Relaxed surfaces of Ba2SiBeN2O2 (Cmc21)

Miller indices refer to the conventional cell with roughly a = 5.5 Å, b = 10.9 Å, c = 7.4 Å. A slab's termination, or an adsorbate's site, needn't be the most stable one. Unless it was free, the lattice is the bulk crystal's, which may come from another functional.

A (010) slab (8 Ba, 4 Be, 8 N, 8 O and 4 Si atoms), relaxed in r2SCAN+rVV10:
32
Lattice="5.3925 0 0 0 7.511 0 0 0 25.358" pbc="T T F"
Ba 0 4.12 7.971
Ba 2.696 7.04 8.189
N 2.696 4.366 8.646
N 0 6.789 8.711
O 1.359 1.881 8.864
O 4.034 1.881 8.864
Be 0 0.978 9.326
Si 2.696 2.789 9.331
Be 2.696 4.778 10.398
Si 0 6.499 10.397
N 2.696 3.13 11.012
O 1.338 5.628 10.951
O 4.054 5.628 10.951
N 0 0.555 11.079
Ba 0 3.172 11.623
Ba 2.696 0.509 11.847
Ba 2.696 4.264 13.511
Ba 0 6.927 13.735
N 0 4.31 14.279
N 2.696 6.886 14.346
O 1.338 1.872 14.407
O 4.054 1.872 14.407
Be 2.696 1.022 14.96
Si 0 2.744 14.961
Be 0 4.733 16.032
Si 2.696 6.544 16.027
O 1.359 5.637 16.494
O 4.034 5.637 16.494
N 0 3.034 16.647
N 2.696 0.611 16.712
Ba 2.696 3.284 17.169
Ba 0 0.364 17.387

A (010) slab (12 Ba, 6 Be, 12 N, 12 O and 6 Si atoms), relaxed in r2SCAN+rVV10 with the first 18 atoms held:
48
Lattice="5.3925 0 0 0 7.511 0 0 0 30.9772" pbc="T T F"
Ba 2.696 0.477 11.839
Ba 2.696 4.232 13.519
Ba 0 6.965 13.762
N 0 4.323 14.267
N 2.696 6.852 14.343
O 1.337 1.87 14.435
O 4.055 1.87 14.435
Be 2.696 1.003 14.987
Si 0 2.757 14.96
Be 0 4.758 15.99
Si 2.696 6.513 16.017
O 1.359 5.625 16.542
O 4.033 5.625 16.542
N 0 3.096 16.635
N 2.696 0.568 16.71
Ba 2.696 3.209 17.215
Ba 0 0.477 17.458
Ba 0 4.232 19.138
Ba 0 4.105 7.967
Ba 2.696 7.022 8.185
N 2.696 4.349 8.643
N 0 6.777 8.71
O 1.358 1.865 8.862
O 4.034 1.865 8.862
Be 0 0.961 9.321
Si 2.696 2.771 9.328
Be 2.696 4.76 10.395
Si 0 6.484 10.396
O 1.34 5.612 10.944
O 4.053 5.612 10.944
N 2.696 3.111 11.01
N 0 0.539 11.082
Ba 0 3.168 11.613
Ba 2.696 6.923 19.364
N 2.696 4.294 19.896
O 1.357 1.856 20.034
O 4.036 1.856 20.034
N 0 6.867 19.967
Be 0 1.005 20.582
Si 2.696 2.729 20.581
Si 0 6.527 21.649
Be 2.696 4.716 21.656
O 1.338 5.62 22.115
O 4.054 5.62 22.115
N 0 0.594 22.334
N 2.696 3.022 22.267
Ba 0 3.267 22.792
Ba 2.696 0.349 23.01
